Relaxed structures: Fddd SrN6(001) on P63/mmc MgMoN2(10-12)

2 cells of SrN6(001) on 2 of MgMoN2(10-12), with [100] along [1-210]; the film is strained by +0.7% and −4.8% in the plane and +4.6% along its normal. The learned potential PET-MAD placed the film on the substrate, for up to three pairs of terminations. DFT then relaxed up to 6 Å on each side of the interface, with the rest of the substrate held and the rest of the film rigid, and the same atoms of each slab alone.

The interface (40 Mg, 40 Mo, 164 N and 14 Sr atoms), relaxed in r2SCAN+rVV10:
258
Lattice="5.8126 0 0 0 11.6483 0 0 0 60.48" pbc="T T F"
N 1.452 8.853 7.703
N 4.358 8.853 7.703
N 0 0.19 8.682
N 2.906 0.19 8.682
Mo 1.456 10.308 8.693
Mo 4.362 10.308 8.693
Mg 0 7.703 8.768
Mg 2.906 7.703 8.768
Mg 1.454 1.771 8.854
Mg 4.36 1.771 8.854
N 0.001 3.385 9.046
N 2.908 3.385 9.046
Mo 1.46 4.795 9.467
Mo 4.366 4.795 9.467
N 0 9.605 10.019
N 2.907 9.605 10.019
N 1.455 6.783 10.173
N 4.362 6.783 10.173
Mo 0.002 11.52 10.912
Mo 2.908 11.52 10.912
N 1.455 1.378 11.044
N 4.362 1.378 11.044
Mg 0.003 2.894 11.21
Mg 2.909 2.894 11.21
Mg 1.454 8.72 11.228
Mg 4.361 8.72 11.228
N 1.455 4.501 11.398
N 4.361 4.501 11.398
Mo 0.002 6.049 11.57
Mo 2.908 6.049 11.57
N 1.453 10.711 12.195
N 4.359 10.711 12.195
N 0.001 7.923 12.551
N 2.908 7.923 12.551
Mo 1.453 0.941 13.11
Mo 4.359 0.941 13.11
N 0 2.469 13.3
N 2.906 2.469 13.3
Mg 1.453 4.035 13.48
Mg 4.359 4.035 13.48
Mg 0 9.859 13.48
Mg 2.906 9.859 13.48
N 0 5.6 13.66
N 2.906 5.6 13.66
Mo 1.453 7.128 13.858
Mo 4.359 7.128 13.858
N 0 0.138 14.417
N 2.906 0.138 14.417
N 1.453 9.018 14.813
N 4.359 9.018 14.813
Mo 0 2.029 15.371
Mo 2.906 2.029 15.371
N 1.453 3.557 15.57
N 4.359 3.557 15.57
Mg 0 5.122 15.75
Mg 2.906 5.122 15.75
Mg 1.453 10.946 15.75
Mg 4.359 10.946 15.75
N 1.453 6.688 15.93
N 4.359 6.688 15.93
Mo 0 8.216 16.128
Mo 2.906 8.216 16.128
N 1.453 1.226 16.686
N 4.359 1.226 16.686
N 0 10.106 17.083
N 2.906 10.106 17.083
Mo 1.453 3.116 17.641
Mo 4.359 3.116 17.641
N 0 4.644 17.839
N 2.906 4.644 17.839
Mg 0 0.386 18.02
Mg 2.906 0.386 18.02
Mg 1.453 6.21 18.02
Mg 4.359 6.21 18.02
N 0 7.775 18.2
N 2.906 7.775 18.2
Mo 1.453 9.303 18.398
Mo 4.359 9.303 18.398
N 0 2.314 18.956
N 2.906 2.314 18.956
N 1.453 11.194 19.352
N 4.359 11.194 19.352
Mo 0 4.204 19.911
Mo 2.906 4.204 19.911
N 1.453 5.732 20.109
N 4.359 5.732 20.109
Mg 1.453 1.473 20.289
Mg 4.359 1.473 20.289
Mg 0 7.298 20.289
Mg 2.906 7.298 20.289
N 1.453 8.863 20.469
N 4.359 8.863 20.469
Mo 0 10.391 20.668
Mo 2.906 10.391 20.668
N 1.453 3.401 21.226
N 4.359 3.401 21.226
N 0 0.633 21.622
N 2.906 0.633 21.622
Mo 1.453 5.292 22.181
Mo 4.359 5.292 22.181
N 0 6.82 22.379
N 2.906 6.82 22.379
Mg 0 2.561 22.559
Mg 2.906 2.561 22.559
Mg 1.453 8.385 22.559
Mg 4.359 8.385 22.559
N 0 9.951 22.739
N 2.906 9.951 22.739
Mo 1.453 11.479 22.937
Mo 4.359 11.479 22.937
N 0 4.489 23.496
N 2.906 4.489 23.496
N 1.453 1.721 23.892
N 4.359 1.721 23.892
Mo 0 6.38 24.451
Mo 2.906 6.38 24.451
N 1.453 7.908 24.649
N 4.359 7.908 24.649
Mg 1.453 3.649 24.829
Mg 4.359 3.649 24.829
Mg 0 9.473 24.829
Mg 2.906 9.473 24.829
N 1.453 11.042 25
N 4.359 11.042 25.002
Mo 2.909 0.915 25.193
Mo 5.81 0.915 25.193
N 1.453 5.592 25.762
N 4.36 5.59 25.764
N 2.91 2.798 26.123
N 5.808 2.798 26.123
Mo 1.453 7.466 26.747
Mo 4.36 7.473 26.756
N 0 9.012 26.916
N 2.906 9.012 26.916
Mg 2.914 4.791 27.089
Mg 5.805 4.791 27.089
Mg 1.454 10.615 27.108
Mg 4.358 10.597 27.146
N 2.913 0.49 27.268
N 5.806 0.489 27.268
Mo 1.453 1.987 27.408
Mo 4.359 2.002 27.432
N 2.912 6.715 28.149
N 5.808 6.716 28.15
N 1.453 3.925 28.3
N 4.361 3.921 28.347
Mo 0.049 8.674 28.905
Mo 2.864 8.672 28.905
N 1.454 10.088 29.189
N 4.356 10.103 29.277
Mg 2.933 0.064 29.528
Mg 5.778 0.07 29.505
N 1.454 1.624 29.541
Mg 1.454 5.879 29.545
N 4.357 1.718 29.573
Mo 0.07 3.182 29.604
Mo 2.837 3.176 29.601
Mg 4.359 5.696 29.576
N 2.877 4.643 30.685
N 0.036 4.651 30.69
N 3.19 8.008 31.257
N 4.373 8.021 31.319
N 5.558 8.066 31.262
N 0.242 11.625 31.725
N 1.408 11.574 31.805
N 2.577 11.552 31.8
Sr 1.475 4.533 32.774
Sr 4.378 10.232 33.04
N 2.108 2.325 34.171
N 5.185 3.581 34.215
N 4.392 4.442 34.233
N 3.603 5.308 34.23
N 2.929 1.507 34.337
N 0.832 6.486 34.401
N 0.029 7.334 34.426
N 2.277 9.363 34.375
N 3.739 0.682 34.525
N 5.037 8.183 34.48
N 1.469 10.205 34.482
N 0.655 11.039 34.556
Sr 0.045 1.585 35.828
Sr 2.938 7.304 35.847
N 0.434 4.05 37.286
N 1.495 4.491 37.288
N 2.58 4.915 37.3
N 3.341 9.874 37.286
N 4.402 10.315 37.288
N 5.487 10.739 37.3
N 2.957 1.542 37.53
N 0.05 7.366 37.53
N 1.846 1.139 37.555
N 4.066 1.953 37.596
N 4.752 6.963 37.555
N 1.159 7.777 37.596
Sr 4.414 4.466 38.931
Sr 1.508 10.29 38.931
N 1.141 1.109 40.324
N 4.777 1.964 40.293
N 4.047 6.933 40.324
N 1.87 7.789 40.293
N 0.048 1.53 40.356
N 2.954 7.355 40.356
N 2.598 4.065 40.591
N 1.519 4.525 40.601
N 0.416 4.92 40.563
N 5.505 9.889 40.591
N 4.425 10.349 40.601
N 3.322 10.745 40.563
Sr 2.954 1.571 41.967
Sr 0.048 7.395 41.967
N 3.341 4.05 43.358
N 4.402 4.491 43.36
N 5.487 4.915 43.372
N 0.434 9.874 43.358
N 1.495 10.315 43.36
N 2.58 10.739 43.372
N 4.752 1.139 43.627
N 0.05 1.542 43.602
N 1.846 6.963 43.627
N 2.957 7.366 43.602
N 1.159 1.953 43.668
N 4.066 7.777 43.668
Sr 1.508 4.466 45.003
Sr 4.414 10.29 45.003
N 4.047 1.109 46.396
N 2.954 1.53 46.428
N 1.87 1.964 46.365
N 1.141 6.933 46.396
N 0.048 7.355 46.428
N 4.777 7.789 46.365
N 3.322 4.92 46.635
N 0.416 10.745 46.635
N 5.505 4.065 46.664
N 4.425 4.525 46.673
N 2.598 9.889 46.664
N 1.519 10.349 46.673
Sr 0.049 1.584 48.091
Sr 2.955 7.408 48.091
N 2.147 0.741 49.537
N 5.054 6.565 49.537
N 2.961 1.579 49.575
N 3.775 2.416 49.569
N 1.508 4.49 49.631
N 2.279 5.368 49.642
N 0.054 7.403 49.575
N 0.869 8.24 49.569
N 4.415 10.314 49.631
N 5.186 11.192 49.642
N 0.738 3.611 49.657
N 3.645 9.435 49.657
Sr 4.413 4.501 51.006
Sr 1.507 10.325 51.006
N 2.632 4.236 52.701
N 1.507 4.552 52.694
N 0.381 4.866 52.692
N 5.538 10.06 52.701
N 4.413 10.376 52.694
N 3.287 10.69 52.692

The strained slab of Fddd SrN6(001) alone (84 N and 14 Sr atoms), relaxed in r2SCAN+rVV10:
98
Lattice="5.8126 0 0 0 11.6483 0 0 0 34.56" pbc="T T F"
N 4.398 4.244 6.605
N 5.513 4.596 6.55
N 0.373 10.112 6.561
N 1.489 10.461 6.594
N 2.605 10.811 6.619
N 3.285 3.889 6.652
Sr 1.49 4.463 8.229
Sr 4.401 10.354 8.231
N 3.624 5.376 9.61
N 2.276 9.449 9.635
N 0.72 11.197 9.647
N 3.765 0.753 9.74
N 2.95 1.592 9.729
N 2.134 2.43 9.75
N 5.181 3.629 9.669
N 4.402 4.502 9.653
N 0.861 6.575 9.689
N 0.044 7.414 9.679
N 5.041 8.252 9.697
N 1.498 10.323 9.655
Sr 0.045 1.581 11.168
Sr 2.952 7.404 11.152
N 0.444 4.082 12.612
N 1.505 4.523 12.613
N 2.59 4.947 12.625
N 3.35 9.906 12.612
N 4.411 10.347 12.613
N 5.496 10.771 12.625
N 1.855 1.171 12.881
N 2.966 1.573 12.856
N 4.075 1.985 12.921
N 4.761 6.995 12.881
N 0.06 7.398 12.856
N 1.169 7.809 12.921
Sr 4.424 4.498 14.257
Sr 1.517 10.322 14.257
N 1.15 1.141 15.65
N 4.786 1.996 15.619
N 4.057 6.965 15.65
N 1.88 7.82 15.619
N 0.057 1.562 15.682
N 2.963 7.386 15.682
N 2.608 4.097 15.917
N 1.528 4.557 15.926
N 0.425 4.952 15.889
N 5.514 9.921 15.917
N 4.434 10.381 15.926
N 3.332 10.776 15.889
Sr 2.963 1.603 17.293
Sr 0.057 7.427 17.293
N 3.35 4.082 18.684
N 4.411 4.523 18.685
N 5.496 4.947 18.697
N 0.444 9.906 18.684
N 1.505 10.347 18.685
N 2.59 10.771 18.697
N 0.06 1.573 18.928
N 2.966 7.398 18.928
N 4.761 1.171 18.953
N 1.169 1.985 18.993
N 1.855 6.995 18.953
N 4.075 7.809 18.993
Sr 1.517 4.498 20.329
Sr 4.424 10.322 20.329
N 4.057 1.141 21.722
N 1.88 1.996 21.691
N 1.15 6.965 21.722
N 4.786 7.82 21.691
N 2.963 1.562 21.754
N 0.057 7.386 21.754
N 5.514 4.097 21.989
N 4.434 4.557 21.998
N 3.332 4.952 21.961
N 2.608 9.921 21.989
N 1.528 10.381 21.998
N 0.425 10.776 21.961
Sr 0.058 1.616 23.417
Sr 2.964 7.44 23.417
N 2.157 0.773 24.862
N 2.97 1.611 24.901
N 3.785 2.448 24.895
N 5.063 6.597 24.862
N 0.064 7.435 24.901
N 0.879 8.272 24.895
N 0.748 3.643 24.983
N 1.518 4.522 24.957
N 2.289 5.4 24.967
N 3.654 9.467 24.983
N 4.424 10.346 24.957
N 5.195 11.224 24.967
Sr 4.422 4.533 26.331
Sr 1.516 10.357 26.331
N 2.641 4.268 28.027
N 1.516 4.584 28.02
N 0.391 4.897 28.018
N 5.547 10.092 28.027
N 4.423 10.408 28.02
N 3.297 10.722 28.018

The interface (40 Mg, 40 Mo, 164 N and 14 Sr atoms), relaxed in r2SCAN+rVV10:
258
Lattice="5.8126 0 0 0 11.6483 0 0 0 60.48" pbc="T T F"
N 1.452 8.853 7.628
N 4.358 8.853 7.628
N 0 0.19 8.606
N 2.906 0.19 8.606
Mo 1.456 10.308 8.618
Mo 4.362 10.308 8.618
Mg 0 7.703 8.692
Mg 2.906 7.703 8.692
Mg 1.454 1.771 8.778
Mg 4.36 1.771 8.778
N 0.001 3.385 8.971
N 2.908 3.385 8.971
Mo 1.46 4.795 9.391
Mo 4.366 4.795 9.391
N 0 9.605 9.943
N 2.907 9.605 9.943
N 1.455 6.783 10.097
N 4.362 6.783 10.097
Mo 0.002 11.52 10.837
Mo 2.908 11.52 10.837
N 1.455 1.378 10.968
N 4.362 1.378 10.968
Mg 0.003 2.894 11.134
Mg 2.909 2.894 11.134
Mg 1.454 8.72 11.153
Mg 4.361 8.72 11.153
N 1.455 4.501 11.322
N 4.361 4.501 11.322
Mo 0.002 6.049 11.495
Mo 2.908 6.049 11.495
N 1.453 10.711 12.119
N 4.359 10.711 12.119
N 0.001 7.923 12.476
N 2.908 7.923 12.476
Mo 1.453 0.941 13.035
Mo 4.359 0.941 13.035
N 0 2.469 13.224
N 2.906 2.469 13.224
Mg 1.453 4.035 13.404
Mg 4.359 4.035 13.404
Mg 0 9.859 13.404
Mg 2.906 9.859 13.404
N 0 5.6 13.585
N 2.906 5.6 13.585
Mo 1.453 7.128 13.783
Mo 4.359 7.128 13.783
N 0 0.138 14.341
N 2.906 0.138 14.341
N 1.453 9.018 14.737
N 4.359 9.018 14.737
Mo 0 2.029 15.296
Mo 2.906 2.029 15.296
N 1.453 3.557 15.494
N 4.359 3.557 15.494
Mg 0 5.122 15.674
Mg 2.906 5.122 15.674
Mg 1.453 10.946 15.674
Mg 4.359 10.946 15.674
N 1.453 6.688 15.854
N 4.359 6.688 15.854
Mo 0 8.216 16.052
Mo 2.906 8.216 16.052
N 1.453 1.226 16.611
N 4.359 1.226 16.611
N 0 10.106 17.007
N 2.906 10.106 17.007
Mo 1.453 3.116 17.566
Mo 4.359 3.116 17.566
N 0 4.644 17.764
N 2.906 4.644 17.764
Mg 0 0.386 17.944
Mg 2.906 0.386 17.944
Mg 1.453 6.21 17.944
Mg 4.359 6.21 17.944
N 0 7.775 18.124
N 2.906 7.775 18.124
Mo 1.453 9.303 18.322
Mo 4.359 9.303 18.322
N 0 2.314 18.881
N 2.906 2.314 18.881
N 1.453 11.194 19.277
N 4.359 11.194 19.277
Mo 0 4.204 19.835
Mo 2.906 4.204 19.835
N 1.453 5.732 20.033
N 4.359 5.732 20.033
Mg 1.453 1.473 20.214
Mg 4.359 1.473 20.214
Mg 0 7.298 20.214
Mg 2.906 7.298 20.214
N 1.453 8.863 20.394
N 4.359 8.863 20.394
Mo 0 10.391 20.592
Mo 2.906 10.391 20.592
N 1.453 3.401 21.15
N 4.359 3.401 21.15
N 0 0.633 21.547
N 2.906 0.633 21.547
Mo 1.453 5.292 22.105
Mo 4.359 5.292 22.105
N 0 6.82 22.303
N 2.906 6.82 22.303
Mg 0 2.561 22.483
Mg 2.906 2.561 22.483
Mg 1.453 8.385 22.483
Mg 4.359 8.385 22.483
N 0 9.951 22.664
N 2.906 9.951 22.664
Mo 1.453 11.479 22.862
Mo 4.359 11.479 22.862
N 0 4.489 23.42
N 2.906 4.489 23.42
N 1.453 1.721 23.816
N 4.359 1.721 23.816
Mo 0 6.38 24.375
Mo 2.906 6.38 24.375
N 1.453 7.908 24.573
N 4.359 7.908 24.573
Mg 1.453 3.649 24.753
Mg 4.359 3.649 24.753
Mg 0 9.473 24.753
Mg 2.906 9.473 24.753
N 1.453 11.039 24.929
N 4.359 11.038 24.932
Mo 2.909 0.918 25.123
Mo 5.809 0.916 25.121
N 1.453 5.586 25.685
N 4.359 5.586 25.688
N 2.91 2.8 26.059
N 5.805 2.799 26.059
Mo 1.456 7.454 26.663
Mo 4.36 7.462 26.668
N 0.004 8.997 26.845
N 2.906 8.997 26.849
Mg 2.915 4.771 27.017
Mg 5.801 4.769 27.017
Mg 1.462 10.625 27.028
Mg 4.35 10.607 27.069
N 2.911 0.49 27.201
N 5.806 0.483 27.194
Mo 1.453 1.987 27.347
Mo 4.354 2.002 27.376
N 0.014 6.698 28.018
N 2.896 6.701 28.022
N 1.45 3.926 28.244
N 4.354 3.917 28.297
Mo 0.049 8.67 28.824
Mo 2.863 8.671 28.835
N 1.452 10.086 29.128
N 4.372 10.136 29.187
Mg 5.793 0.089 29.333
Mg 1.452 5.854 29.427
Mg 2.921 0.055 29.536
N 1.442 1.605 29.478
Mg 4.355 5.676 29.527
N 4.358 1.708 29.55
Mo 0.073 3.184 29.561
Mo 2.823 3.192 29.567
N 4.368 7.689 30.207
N 0.031 4.654 30.647
N 2.854 4.683 30.632
N 4.495 8.122 31.324
N 2.688 0.01 31.785
N 2.273 1.067 32.148
N 4.644 8.498 32.395
N 1.862 2.097 32.465
Sr 1.434 4.679 32.758
Sr 4.163 10.693 33.641
N 5.125 5.779 34.303
N 4.305 4.945 34.389
N 2.043 6.933 34.376
N 3.488 4.108 34.454
N 4.925 1.228 34.649
N 2.786 7.775 34.697
N 0.58 9.843 34.654
N 5.684 2.118 34.778
N 1.323 10.739 34.79
N 0.609 3.007 34.928
N 2.078 11.624 34.887
N 3.51 8.637 35.043
Sr 2.843 2.137 36.104
Sr 5.774 7.669 36.071
N 2.505 4.388 37.565
N 1.419 4.812 37.552
N 0.358 5.253 37.551
N 5.411 10.212 37.565
N 4.326 10.636 37.552
N 3.265 11.077 37.551
N 5.787 1.937 37.795
N 4.676 2.34 37.82
N 2.881 7.761 37.795
N 1.77 8.164 37.82
N 1.084 1.526 37.861
N 3.99 7.35 37.861
Sr 4.338 4.837 39.196
Sr 1.432 10.661 39.196
N 1.794 1.514 40.558
N 2.878 1.948 40.621
N 3.971 2.37 40.589
N 4.701 7.338 40.558
N 5.784 7.772 40.621
N 1.065 8.194 40.589
N 0.34 4.382 40.828
N 3.246 10.207 40.828
N 1.443 4.778 40.866
N 2.522 5.238 40.856
N 4.349 10.602 40.866
N 5.429 11.062 40.856
Sr 5.784 1.908 42.232
Sr 2.878 7.732 42.232
N 5.411 4.388 43.637
N 4.326 4.812 43.624
N 3.265 5.253 43.623
N 2.505 10.212 43.637
N 1.419 10.636 43.624
N 0.358 11.077 43.623
N 3.99 1.526 43.933
N 2.881 1.937 43.867
N 1.77 2.34 43.892
N 1.084 7.35 43.933
N 5.787 7.761 43.867
N 4.676 8.164 43.892
Sr 1.432 4.837 45.268
Sr 4.338 10.661 45.268
N 4.701 1.514 46.63
N 1.794 7.338 46.63
N 5.784 1.948 46.693
N 1.065 2.37 46.661
N 2.878 7.772 46.693
N 3.971 8.194 46.661
N 3.246 4.382 46.9
N 4.349 4.778 46.938
N 5.429 5.238 46.928
N 0.34 10.207 46.9
N 1.443 10.602 46.938
N 2.522 11.062 46.928
Sr 2.878 1.892 48.36
Sr 5.784 7.717 48.36
N 0.756 1.022 49.783
N 5.788 1.892 49.798
N 5.008 2.764 49.77
N 3.663 6.846 49.783
N 2.882 7.717 49.798
N 2.101 8.588 49.77
N 2.23 3.959 49.9
N 1.427 4.809 49.88
N 0.626 5.66 49.913
N 5.136 9.784 49.9
N 4.333 10.633 49.88
N 3.533 11.485 49.913
Sr 4.332 4.795 51.312
Sr 1.425 10.619 51.312
N 2.878 1.871 52.746
N 3.434 2.901 52.733
N 5.784 7.695 52.746
N 0.527 8.725 52.733
N 2.32 0.841 52.777
N 5.226 6.665 52.777

The strained slab of Fddd SrN6(001) alone (84 N and 14 Sr atoms), relaxed in r2SCAN+rVV10:
98
Lattice="5.8126 0 0 0 11.6483 0 0 0 34.56" pbc="T T F"
N 3.393 0.896 6.814
N 2.827 1.921 6.812
N 2.262 2.945 6.793
N 0.489 6.721 6.815
N 5.741 7.749 6.811
N 5.181 8.776 6.789
Sr 1.384 4.829 8.184
Sr 4.293 10.655 8.182
N 3.488 3.975 9.621
N 5.102 5.67 9.645
N 0.583 9.8 9.623
N 2.198 11.495 9.644
N 5.754 1.912 9.741
N 4.295 4.823 9.652
N 2.848 7.736 9.738
N 1.39 10.647 9.653
N 4.984 1.029 9.752
N 0.71 2.796 9.758
N 2.077 6.853 9.752
N 3.618 8.618 9.751
Sr 2.85 1.915 11.139
Sr 5.756 7.739 11.139
N 2.491 4.354 12.611
N 1.405 4.779 12.599
N 0.345 5.22 12.598
N 5.397 10.178 12.611
N 4.312 10.603 12.599
N 3.251 11.044 12.598
N 5.773 1.904 12.841
N 2.867 7.728 12.841
N 1.07 1.493 12.907
N 4.662 2.306 12.867
N 3.976 7.317 12.907
N 1.756 8.131 12.867
Sr 4.324 4.804 14.242
Sr 1.418 10.628 14.242
N 1.781 1.481 15.604
N 3.958 2.336 15.636
N 4.687 7.305 15.604
N 1.051 8.161 15.636
N 2.864 1.915 15.668
N 5.77 7.739 15.668
N 0.326 4.349 15.874
N 1.429 4.744 15.912
N 2.509 5.204 15.903
N 3.232 10.173 15.874
N 4.335 10.569 15.912
N 5.415 11.028 15.903
Sr 5.771 1.875 17.278
Sr 2.864 7.699 17.278
N 5.397 4.354 18.683
N 4.312 4.779 18.671
N 3.251 5.22 18.669
N 2.491 10.178 18.683
N 1.405 10.603 18.671
N 0.345 11.044 18.669
N 2.867 1.904 18.913
N 1.756 2.306 18.939
N 5.773 7.728 18.913
N 4.662 8.131 18.939
N 3.976 1.493 18.979
N 1.07 7.317 18.979
Sr 1.418 4.804 20.314
Sr 4.324 10.628 20.314
N 4.687 1.481 21.677
N 5.77 1.915 21.74
N 1.051 2.336 21.708
N 1.781 7.305 21.677
N 2.864 7.739 21.74
N 3.958 8.161 21.708
N 3.232 4.349 21.946
N 0.326 10.173 21.946
N 4.335 4.744 21.984
N 5.415 5.204 21.975
N 1.429 10.569 21.984
N 2.509 11.028 21.975
Sr 2.864 1.859 23.406
Sr 5.771 7.683 23.406
N 0.742 0.989 24.83
N 5.774 1.859 24.844
N 4.994 2.73 24.816
N 3.649 6.813 24.83
N 2.868 7.683 24.844
N 2.087 8.555 24.816
N 2.216 3.926 24.946
N 1.413 4.776 24.926
N 5.123 9.75 24.946
N 4.32 10.6 24.926
N 0.612 5.627 24.96
N 3.519 11.451 24.96
Sr 4.318 4.761 26.358
Sr 1.411 10.585 26.358
N 2.306 0.808 27.823
N 2.864 1.838 27.793
N 3.42 2.868 27.779
N 5.213 6.632 27.823
N 5.77 7.662 27.793
N 0.513 8.692 27.779
